Relaxed crystal structures

Cs2LiLaI6 (Fm-3m), relaxed in PBE:
{"group": "Fm-3m", "cell": {"a": 12.325}, "sites": [["La", "4a", 0, 0, 0], ["Li", "4b", 0.5, 0.5, 0.5], ["Cs", "8c", 0.25, 0.25, 0.25], ["I", "24e", 0.256, 0, 0]]}

LiInI4 (I-4), relaxed in PBE:
{"group": "I-4", "cell": {"a": 6.962, "c": 11.813}, "sites": [["In", "2a", 0, 0, 0], ["Li", "2c", 0, 0.5, 0.25], ["I", "8g", 0.2286, 0.237, 0.1317]]}

LiInI4 (R3), relaxed in PBE:
{"group": "R3", "cell": {"a": 19.551, "c": 8.939}, "sites": [["In", "9b", 0.2424, 0.1401, 0.076], ["Li", "9b", 0.7588, 0.8596, 0.9286], ["I", "9b", 0.1417, 0.189, 0.1858], ["I", "9b", 0.868, 0.8188, 0.8214], ["I", "9b", 0.2724, 0.0597, 0.2992], ["I", "9b", 0.7262, 0.9323, 0.6895]]}

Li4In3I13 (P-43m), relaxed in PBE:
{"group": "P-43m", "cell": {"a": 12.035}, "sites": [["Li", "4e", 0.3639, 0.3639, 0.3639], ["In", "3c", 0, 0.5, 0.5], ["I", "1b", 0.5, 0.5, 0.5], ["I", "12i", 0.3649, 0.3649, 0.127]]}

Li4Au3I13 (P23), relaxed in PBE:
{"group": "P23", "cell": {"a": 11.192}, "sites": [["I", "1a", 0, 0, 0], ["Li", "4e", 0.1375, 0.1375, 0.1375], ["Au", "3d", 0.5, 0, 0], ["I", "12j", 0.1719, -0.0184, 0.335]]}

LiInI4 (C2), relaxed in PBE:
{"group": "C2", "cell": {"a": 9.746, "b": 25.744, "c": 9.714, "beta": 91.29}, "sites": [["In", "2a", 0, 0, 0], ["In", "4c", 0.2475, 0.2486, 0.7614], ["Li", "2a", 0, 0.1376, 0], ["Li", "2a", 0, 0.8623, 0], ["Li", "2b", 0, 0.7462, 0.5], ["I", "4c", 0.2193, 0.0672, 0.0374], ["I", "4c", 1.0297, 0.9328, 0.7805], ["I", "4c", 1.0089, 0.1906, 0.7509], ["I", "4c", 0.2479, 0.8085, 0.0026], ["I", "4c", 0.4776, 0.186, 0.7405], ["I", "4c", 0.2657, 0.309, 0.5265]]}

LiTlI4 (C2), relaxed in PBE:
{"group": "C2", "cell": {"a": 9.648, "b": 26.124, "c": 9.638, "beta": 93.15}, "sites": [["Tl", "2a", 0, 0, 0], ["Tl", "4c", 0.2438, 0.2477, 0.7635], ["Li", "2a", 0, 0.1368, 0], ["Li", "2a", 0, 0.8628, 0], ["Li", "2b", 0, 0.7448, 0.5], ["I", "4c", 0.226, 0.0691, 0.0417], ["I", "4c", 0.0236, 0.9307, 0.7754], ["I", "4c", -0.0027, 0.1885, 0.7491], ["I", "4c", 0.2482, 0.8097, 0.995], ["I", "4c", 0.482, 0.1843, 0.741], ["I", "4c", 0.2659, 0.3083, 0.52]]}

LiScI4 (C2), relaxed in PBE:
{"group": "C2", "cell": {"a": 9.713, "b": 26.015, "c": 9.714, "beta": 90.45}, "sites": [["Sc", "2a", 0, 0, 0], ["Sc", "4c", 0.249, 0.2489, 0.7599], ["Li", "2a", 0, 0.1354, 0], ["Li", "2a", 0, 0.8644, 0], ["Li", "2b", 0, 0.7472, 0.5], ["I", "4c", 0.218, 0.0654, 0.0277], ["I", "4c", 0.0249, 0.9346, 0.7822], ["I", "4c", 0.0132, 0.1915, 0.7555], ["I", "4c", 0.2447, 0.808, 0.0074], ["I", "4c", 0.4779, 0.1888, 0.7402], ["I", "4c", 0.2634, 0.3075, 0.5279]]}

LiInI4 (C2), relaxed in PBE:
{"group": "C2", "cell": {"a": 9.58, "b": 26.36, "c": 9.859, "beta": 90.59}, "sites": [["Li", "2a", 0, 0, 0], ["Li", "4c", 0.2608, 0.2455, 0.7745], ["In", "2a", 0, 0.1356, 0], ["In", "2a", 0, 0.865, 0], ["In", "2b", 0, 0.7394, 0.5], ["I", "4c", 0.2244, 0.0695, 0.0096], ["I", "4c", 0.0012, 0.9313, 0.7821], ["I", "4c", 1.0033, 0.1952, 0.7694], ["I", "4c", 0.2389, 0.8062, -0.0064], ["I", "4c", 0.4926, 0.1819, 0.7341], ["I", "4c", 0.263, 0.2986, 0.5264]]}
